Relaxed structures: Fd-3m Lu2Ti2O7(110) on Pm-3m SrTiO3(110)

1 cell of Lu2Ti2O7(110) on 3 of SrTiO3(110), with [1-10] along [1-11]; the film is strained by −3.8% and −3.8% in the plane and +3.4% along its normal. The learned potential PET-MAD placed the film on the substrate, for up to three pairs of terminations. DFT then relaxed up to 6 Å on each side of the interface, with the rest of the substrate held and the rest of the film rigid, and the same atoms of each slab alone.

The interface (24 Lu, 147 O, 21 Sr and 45 Ti atoms), relaxed in r2SCAN+rVV10:
237
Lattice="3.902 5.5182 0 -7.804 5.5182 0 0 0 56" pbc="T T F"
O -5.85 4.438 7.111
O -1.948 4.438 7.111
O 1.954 4.438 7.111
O 0.002 2.602 8.017
O -3.9 8.12 8.017
O 0.002 8.12 8.017
Ti -1.95 3.034 8.14
Ti 1.952 3.034 8.14
Ti -1.95 8.552 8.14
Sr 0.002 0.075 8.193
Sr -3.901 5.593 8.193
Sr 0.001 5.593 8.193
O -5.852 6.721 9.43
O -1.95 6.721 9.43
O 1.952 6.721 9.43
O -1.952 3.964 9.69
O 1.951 3.964 9.69
O -1.952 9.482 9.69
O -3.902 5.501 10.925
O 0 5.502 10.925
Ti -5.851 5.583 10.917
Ti -1.949 5.583 10.917
Ti 1.953 5.583 10.917
O -3.902 11.02 10.925
Sr -3.901 2.793 10.964
Sr 0.001 2.793 10.964
Sr -3.901 8.312 10.964
O -1.951 1.38 12.31
O -5.853 4.139 12.31
O -1.951 4.139 12.31
O 1.951 4.139 12.31
O -5.853 6.898 12.31
O -1.951 6.898 12.31
Sr 0 0 13.69
O -3.902 2.759 13.69
Ti -1.951 2.759 13.69
O 0 2.759 13.69
Ti 1.951 2.759 13.69
Sr -3.902 5.518 13.69
Sr 0 5.518 13.69
O -3.902 8.277 13.69
Ti -1.951 8.277 13.69
O -1.951 1.38 15.069
O -5.853 4.139 15.069
O -1.951 4.139 15.069
O 1.951 4.139 15.069
O -5.853 6.898 15.069
O -1.951 6.898 15.069
O 0 0 16.449
Sr -3.902 2.759 16.449
Sr 0 2.759 16.449
Ti -5.853 5.518 16.449
O -3.902 5.518 16.449
Ti -1.951 5.518 16.449
O 0 5.518 16.449
Ti 1.951 5.518 16.449
Sr -3.902 8.277 16.449
O -1.951 1.38 17.828
O -5.853 4.139 17.828
O -1.951 4.139 17.828
O 1.951 4.139 17.828
O -5.853 6.898 17.828
O -1.951 6.898 17.828
Sr 0 0 19.208
O -3.902 2.759 19.208
Ti -1.951 2.759 19.208
O 0 2.759 19.208
Ti 1.951 2.759 19.208
Sr -3.902 5.518 19.208
Sr 0 5.518 19.208
O -3.902 8.277 19.208
Ti -1.951 8.277 19.208
O -5.875 4.195 20.529
O -1.952 4.152 20.516
O 1.98 4.19 20.537
O -1.931 1.409 20.638
O -1.952 6.928 20.626
O -5.867 6.957 20.675
Sr -0.029 2.761 21.924
O 0.029 5.473 21.923
Ti 1.958 5.543 21.9
Sr -3.855 8.252 21.917
Ti -5.865 5.513 22.011
O -3.915 5.515 21.964
Ti -1.982 5.491 22.023
O 3.894 5.513 22
Sr -0.022 8.253 21.964
O -1.985 3.96 23.188
O 1.981 4.017 23.219
O -1.92 9.44 23.183
O -1.903 6.71 23.454
O 1.921 6.772 23.481
O -5.872 6.67 23.558
Sr 0.04 5.46 24.526
O 0.066 2.67 24.598
Ti 1.972 2.907 24.62
O -3.95 8.113 24.621
Sr -3.927 5.466 24.721
Sr -0.069 0.048 24.801
Ti -1.847 2.711 24.796
Ti -2.082 8.415 24.788
O -0.024 8.164 24.986
O -5.974 4.362 25.743
O -1.84 4.41 25.692
O 1.996 4.173 25.956
O -1.674 1.799 26.427
O -2.281 7.223 26.671
O -0.101 5.884 26.887
Lu -0.091 8.031 27.141
O -3.68 4.756 27.321
Ti -1.823 5.342 27.267
Lu 1.496 4.973 27.899
O -4.742 7.007 28.316
O -1.737 9.098 28.373
Lu -0.783 2.13 28.503
O 3.537 5.415 28.514
Ti -3.102 7.811 28.464
O -1.409 4.202 28.642
O 1.027 3.145 28.705
Ti -4.803 5.143 28.758
O 1.051 7.147 28.808
O -2.099 6.531 29.195
O -3.8 4.416 30.125
O -3.64 8.558 30.189
O -5.893 5.696 30.276
Ti -3.832 10.567 30.308
Ti -1.915 5.018 30.449
Lu -5.855 7.944 30.427
Lu 0.296 7.732 30.645
O -0.215 1.418 30.657
O 2.226 4.673 30.846
O -0.265 5.612 30.947
O -1.786 3.319 31.04
O -2.655 5.694 32.133
O 0.742 3.186 32.245
Lu -4.885 5.104 32.212
Ti -0.868 2.235 32.279
Ti 1.016 5.035 32.267
O 1.362 6.889 32.338
O -4.925 7.211 32.313
O -0.925 8.465 32.268
O -3.227 10.157 32.276
Lu -2.965 7.93 32.451
O -0.141 1.426 33.807
O -1.744 3.213 33.803
O 2.124 4.604 33.801
O -0.103 5.548 33.807
Ti -1.918 5.077 34.092
Lu -5.821 7.835 34.093
Lu 0.037 7.834 34.093
Ti -3.871 10.596 34.095
O -3.729 4.604 34.386
O -5.958 5.548 34.384
O -2.089 6.945 34.382
O -3.696 8.731 34.386
Lu -0.943 2.32 35.909
O 1.057 2.976 35.91
O -1.306 4.63 35.91
Ti -4.843 5.075 35.908
Lu 1.008 5.076 35.91
O 3.318 5.525 35.909
O -4.522 6.921 35.908
O 0.963 7.177 35.91
Ti -2.892 7.836 35.908
O -1.259 8.745 35.912
O -3.729 4.604 37.432
O -5.956 5.548 37.438
O -2.092 6.944 37.438
O -3.695 8.731 37.434
Ti -1.92 5.078 37.726
Lu -5.816 7.834 37.724
Lu 0.032 7.835 37.725
Ti -3.869 10.596 37.723
O -0.138 1.427 38.013
O -1.745 3.213 38.017
O 2.124 4.604 38.017
O -0.105 5.548 38.015
Ti -0.941 2.317 39.539
O 0.692 3.227 39.543
Lu -4.845 5.076 39.541
Ti 1.01 5.075 39.539
O -2.535 5.525 39.54
O 1.331 6.921 39.539
O -4.89 7.177 39.541
Lu -2.894 7.838 39.54
O -0.894 8.494 39.541
O -3.257 10.148 39.541
O -0.141 1.426 41.069
O -1.744 3.213 41.065
O 2.124 4.604 41.063
O -0.103 5.548 41.069
Ti -1.918 5.077 41.354
Lu -5.821 7.835 41.356
Lu 0.037 7.834 41.355
Ti -3.871 10.596 41.357
O -3.729 4.604 41.648
O -5.958 5.548 41.646
O -2.089 6.945 41.644
O -3.696 8.731 41.648
Lu -1.02 2.436 43.133
Lu 0.87 5.11 43.144
O 1.026 2.995 43.157
O -1.301 4.643 43.169
Ti -4.768 5.034 43.193
O -4.528 6.923 43.152
O 0.929 7.203 43.161
Ti -2.828 7.778 43.19
O -1.232 8.731 43.2
O 3.205 5.591 43.269
O -6.017 5.502 44.621
O -3.685 8.797 44.626
O -3.675 4.677 44.688
O -2.126 6.868 44.688
Lu -5.7 7.749 44.81
Ti -3.918 10.628 44.936
Lu 0.056 7.825 45.092
O -1.782 3.138 45.265
Ti -1.867 5.043 45.333
O -0.043 5.601 45.267
O 0.034 1.489 45.528
O 2.111 4.429 45.528
Lu -2.874 7.816 46.748
Lu -4.815 5.066 46.756
O -5.027 7.276 46.756
O -0.936 8.521 46.784
O -3.195 10.123 46.775
Ti -0.916 2.236 46.927
Ti 1.096 5.083 46.928
O -2.669 5.609 46.911
O 1.332 6.921 47.063
O -0.261 3.908 47.365
O -0.041 1.382 48.343
O 2.193 4.545 48.343
Ti -3.564 10.386 48.498
Lu -5.717 7.77 48.61
O -5.731 5.528 48.832
O -3.611 8.528 48.829

The strained slab of Fd-3m Lu2Ti2O7(110) alone (24 Lu, 84 O and 24 Ti atoms), relaxed in r2SCAN+rVV10:
132
Lattice="3.902 5.5182 0 -7.804 5.5182 0 0 0 35.84" pbc="T T F"
O -1.646 3.013 6.881
O 0.132 5.528 6.881
Lu 0.181 7.746 7.071
Ti -1.599 4.866 7.191
O -3.674 4.49 7.369
O -1.935 6.948 7.369
O -2.296 9.498 8.37
O -4.494 6.913 8.608
Ti -4.766 5.087 8.765
O 3.161 5.638 8.78
Ti -2.863 7.779 8.766
O 1.002 3.027 8.948
O -1.237 4.61 8.907
O 0.841 7.279 8.93
Lu -0.923 2.316 8.976
Lu 1.03 5.079 8.974
O -3.737 4.421 10.158
O -1.892 7.028 10.157
Ti -3.788 10.553 10.322
O -5.868 5.631 10.431
O -3.742 8.637 10.431
Lu -5.802 7.839 10.62
Ti -1.966 5.124 10.73
Lu 0.153 7.765 10.862
O -0.155 1.352 10.972
O -1.72 3.278 11.022
O 2.195 4.676 10.974
O -0.143 5.508 11.024
O -2.648 5.606 12.388
Ti -0.866 2.26 12.461
O 0.742 3.21 12.452
Ti 1.102 5.042 12.46
Lu -4.975 5.12 12.521
O 1.323 6.938 12.499
O -4.903 7.204 12.519
Lu -2.962 7.964 12.528
O -0.919 8.525 12.508
O -3.23 10.16 12.485
O -0.127 1.431 14.003
O -1.731 3.218 13.998
O 2.137 4.609 13.996
O -0.09 5.553 14.002
Ti -1.904 5.082 14.287
Lu -5.808 7.84 14.289
Lu 0.05 7.839 14.288
Ti -3.857 10.601 14.29
O -3.716 4.609 14.582
O -5.945 5.553 14.579
O -2.075 6.95 14.577
O -3.683 8.736 14.582
Lu -0.929 2.324 16.105
O 1.071 2.981 16.105
O -1.293 4.635 16.105
Ti -4.83 5.08 16.104
Lu 1.021 5.081 16.105
O 3.332 5.53 16.104
O -4.509 6.926 16.104
O 0.976 7.182 16.106
Ti -2.879 7.841 16.103
O -1.246 8.75 16.107
O -3.716 4.609 17.627
O -5.943 5.553 17.633
O -2.078 6.949 17.634
O -3.682 8.736 17.629
Ti -1.906 5.083 17.922
Lu -5.803 7.839 17.919
Lu 0.045 7.84 17.92
Ti -3.855 10.601 17.918
O -0.124 1.432 18.208
O -1.732 3.218 18.213
O 2.137 4.609 18.213
O -0.092 5.553 18.21
Ti -0.928 2.322 19.735
O 0.705 3.232 19.738
Lu -4.832 5.081 19.736
Ti 1.023 5.08 19.735
O -2.521 5.53 19.735
O 1.344 6.926 19.735
O -4.877 7.182 19.737
Lu -2.88 7.843 19.736
O -0.88 8.499 19.736
O -3.244 10.153 19.736
O -0.127 1.431 21.265
O -1.731 3.218 21.26
O 2.137 4.609 21.258
O -0.09 5.553 21.264
Ti -1.904 5.082 21.549
Lu -5.808 7.84 21.551
Lu 0.05 7.839 21.55
Ti -3.857 10.601 21.553
O -3.716 4.609 21.844
O -5.945 5.553 21.841
O -2.075 6.95 21.839
O -3.683 8.736 21.844
Lu -1.006 2.441 23.328
Lu 0.884 5.115 23.339
O -4.514 6.928 23.347
O 1.039 3 23.352
O -1.288 4.648 23.364
Ti -4.755 5.039 23.388
O 0.942 7.208 23.356
Ti -2.814 7.783 23.386
O -1.218 8.736 23.395
O 3.218 5.596 23.465
O -6.003 5.507 24.816
O -3.671 8.802 24.821
O -3.662 4.682 24.883
O -2.113 6.873 24.884
Lu -5.687 7.754 25.005
Ti -3.905 10.633 25.131
Lu 0.069 7.83 25.287
O -1.768 3.143 25.461
Ti -1.853 5.048 25.528
O -0.03 5.605 25.462
O 0.048 1.494 25.723
O 2.124 4.434 25.723
Lu -2.861 7.821 26.943
Lu -4.801 5.071 26.951
O -5.014 7.281 26.951
O -0.923 8.526 26.98
O -3.182 10.129 26.971
Ti -0.902 2.241 27.123
Ti 1.109 5.088 27.123
O -2.655 5.614 27.106
O 1.346 6.926 27.259
O -0.247 3.913 27.561
O -0.027 1.387 28.538
O 2.207 4.551 28.538
Ti -3.55 10.391 28.693
Lu -5.704 7.775 28.805
O -5.718 5.533 29.027
O -3.598 8.533 29.024
